Relaxed surfaces of CuBiBr4 (I41/a)

Miller indices refer to the conventional cell with roughly a = 6.7 Å, c = 14.3 Å. A slab's termination, or an adsorbate's site, needn't be the most stable one. Unless it was free, the lattice is the bulk crystal's, which may come from another functional.

A (101) slab (4 Bi, 16 Br and 4 Cu atoms), relaxed in r2SCAN with the first 8 atoms held:
24
Lattice="6.7629 0 0 -3.3815 7.9959 0 0 0 26.1056" pbc="T T F"
Br 0.139 0.073 11.85
Bi -1.691 5.347 11.826
Br 3.942 2.448 12.185
Br 0.561 3.652 12.747
Cu 5.072 0.634 13.358
Br -0.139 7.113 13.897
Br 3.521 5.435 14.352
Cu 1.691 3.917 14.89
Br 2.968 2.33 7.586
Br 0.074 0.351 8.148
Cu 5.025 1.764 8.452
Br -0.571 3.788 9.307
Cu 2.044 7.513 9.877
Br 2.789 5.057 9.992
Br -0.288 7.38 10.039
Bi 1.762 2.26 10.103
Br 6.301 0.896 15.392
Br 2.881 2.087 15.938
Br 0.048 4.438 16.561
Bi -1.581 6.973 16.781
Bi 5.19 2.183 17.524
Br 0.683 7.547 18.349
Br 3.906 5.166 18.401
Br 0.69 0.919 18.797

A (211) slab (8 Bi, 32 Br and 8 Cu atoms), relaxed in r2SCAN with the first 20 atoms held:
48
Lattice="8.6815 0 0 0.779 12.8932 0 0 0 26.2789" pbc="T T F"
Br 2.963 1.078 11.335
Cu 0.853 2.297 11.289
Br 5.879 3.378 11.4
Br 8.803 8.204 11.607
Br 0.658 4.689 11.711
Br 3.582 9.515 11.919
Cu 8.607 10.597 12.029
Br 6.497 11.815 11.983
Bi 6.901 6.003 12.769
Br 3.79 6.096 13.128
Br 8.305 1.317 13.151
Bi 5.194 1.41 13.51
Cu 4.267 9.71 14.25
Br 6.377 8.491 14.296
Br 9.292 10.791 14.36
Br 2.755 2.724 14.567
Br 4.071 12.102 14.672
Br 6.216 4.035 14.879
Br 0.45 6.335 14.944
Cu 2.56 5.116 14.99
Br 8.875 12.486 6.368
Br 4.564 0.978 7.984
Br 0.413 6.677 8.258
Br 3.208 8.979 8.296
Br 6.681 10.159 8.567
Bi 7.2 0.138 8.733
Br 3.206 4.447 8.678
Br 8.763 2.354 8.953
Cu 7.56 8.12 9.396
Cu 4.193 2.574 9.795
Bi 4.21 11.033 9.78
Bi 2.385 6.543 10.186
Br 5.727 6.766 10.225
Br 1.272 11.534 10.24
Br 2.92 8.773 16.039
Br 6.368 0.647 16.054
Bi 1.028 0.87 16.093
Cu 7.902 4.839 16.484
Bi 8.664 9.274 16.499
Cu 5.314 12.187 16.883
Br 3.331 5.059 17.326
Bi 4.895 7.275 17.546
Br 0.207 2.966 17.601
Br 6.193 10.147 17.712
Br 3 0.736 18.021
Br 0.984 11.327 17.983
Br 7.53 6.435 18.295
Br 3.999 7.82 19.911

A (101) slab (4 Bi, 16 Br and 4 Cu atoms), relaxed in r2SCAN with the first 12 atoms held:
24
Lattice="6.7629 0 0 -3.3815 7.9959 0 0 0 26.2618" pbc="T T F"
Bi 1.691 0.211 10.833
Br 0.139 2.933 10.856
Br 3.942 5.308 11.192
Br 0.561 6.512 11.754
Cu 5.072 3.494 12.365
Br 3.242 1.977 12.903
Br 0.139 0.299 13.358
Cu 1.691 6.777 13.897
Br -0.561 3.76 14.508
Br 2.82 4.964 15.07
Bi 1.691 2.064 15.429
Br -0.139 7.339 15.406
Br 0.164 3.464 7.238
Br -0.644 6.689 8.433
Cu 5.459 2.158 8.58
Br 2.879 7.884 8.895
Br 3.173 2.29 9.104
Bi 1.369 5.007 9.306
Bi -1.369 5.265 16.956
Br -3.173 7.982 17.158
Br 3.884 2.387 17.367
Cu 4.685 0.118 17.682
Br 0.644 3.583 17.829
Br -0.164 6.808 19.024

A (100) slab (8 Bi, 32 Br and 8 Cu atoms), relaxed in r2SCAN with the first 16 atoms held:
48
Lattice="6.7629 0 0 0 14.4914 0 0 0 27.7077" pbc="T T F"
Cu 5.072 1.811 12.163
Bi 1.691 5.434 12.163
Bi 5.072 9.057 12.163
Cu 1.691 12.68 12.163
Br 3.242 2.959 13.293
Br 6.624 11.533 13.293
Br 3.942 6.581 13.715
Br 0.561 7.91 13.715
Br 6.202 0.664 13.993
Br 2.82 13.827 13.993
Br 0.139 4.287 14.415
Br 3.521 10.204 14.415
Bi 1.691 1.811 15.545
Cu 5.072 5.434 15.545
Cu 1.691 9.057 15.545
Bi 5.072 12.68 15.545
Br 5.963 0.434 7.076
Br 2.582 14.057 7.076
Br 6.703 3.892 7.55
Br 3.321 10.599 7.55
Bi 1.143 1.57 8.721
Bi 4.524 12.922 8.721
Cu 5.389 4.583 9.411
Cu 2.008 9.908 9.411
Br 3.068 4.364 9.747
Br 6.45 10.128 9.747
Br 3.804 0.713 10.353
Br 0.422 13.778 10.353
Br 6.308 6.521 10.572
Br 2.927 7.971 10.572
Br 0.072 2.951 11.081
Br 3.454 11.541 11.081
Br 3.309 4.295 16.627
Br 6.691 10.196 16.627
Br 3.836 0.725 17.136
Br 0.455 13.766 17.136
Br 6.341 6.532 17.355
Br 2.959 7.959 17.355
Br 0.313 2.882 17.96
Br 3.695 11.609 17.96
Cu 4.755 2.663 18.296
Cu 1.374 11.829 18.296
Bi 2.239 5.676 18.987
Bi 5.62 8.815 18.987
Br 3.442 3.353 20.157
Br 0.06 11.138 20.157
Br 4.181 6.811 20.631
Br 0.8 7.68 20.631

A (110) slab (6 Bi, 24 Br and 6 Cu atoms), relaxed in r2SCAN with the first 12 atoms held:
36
Lattice="8.6815 0 0 -3.4132 7.9824 0 0 0 27.4054" pbc="T T F"
Br -1.767 5.106 12.012
Br 4.328 7.764 12.209
Bi 2.17 0 12.507
Cu 4.805 3.991 12.507
Br 1.148 2.946 12.806
Br 4.609 1.613 13.002
Br 0.659 6.37 14.403
Br 4.12 5.036 14.6
Bi 6.511 0 14.898
Cu 0.464 3.991 14.898
Br 0.94 0.219 15.197
Br 7.035 2.877 15.393
Br 4.258 1.211 6.985
Br 1.638 3.815 7.356
Br 3.912 6.806 7.839
Bi 4.312 3.974 7.942
Br -1.335 5.577 8.155
Cu -0.243 7.798 8.518
Br 6.709 2.261 9.487
Br 1.493 0.945 9.874
Bi 0.138 4.033 9.984
Cu 3.394 7.765 9.959
Br 3.491 4.104 10.502
Br 1.082 6.895 10.504
Br 4.187 1.088 16.901
Br 1.777 3.878 16.903
Cu 1.874 0.217 17.447
Bi 5.131 3.949 17.421
Br 3.776 7.038 17.532
Br -1.441 5.722 17.918
Cu 5.511 0.184 18.887
Br 6.603 2.405 19.25
Bi 0.956 4.009 19.463
Br 1.356 1.176 19.566
Br 3.631 4.167 20.05
Br 1.01 6.771 20.42
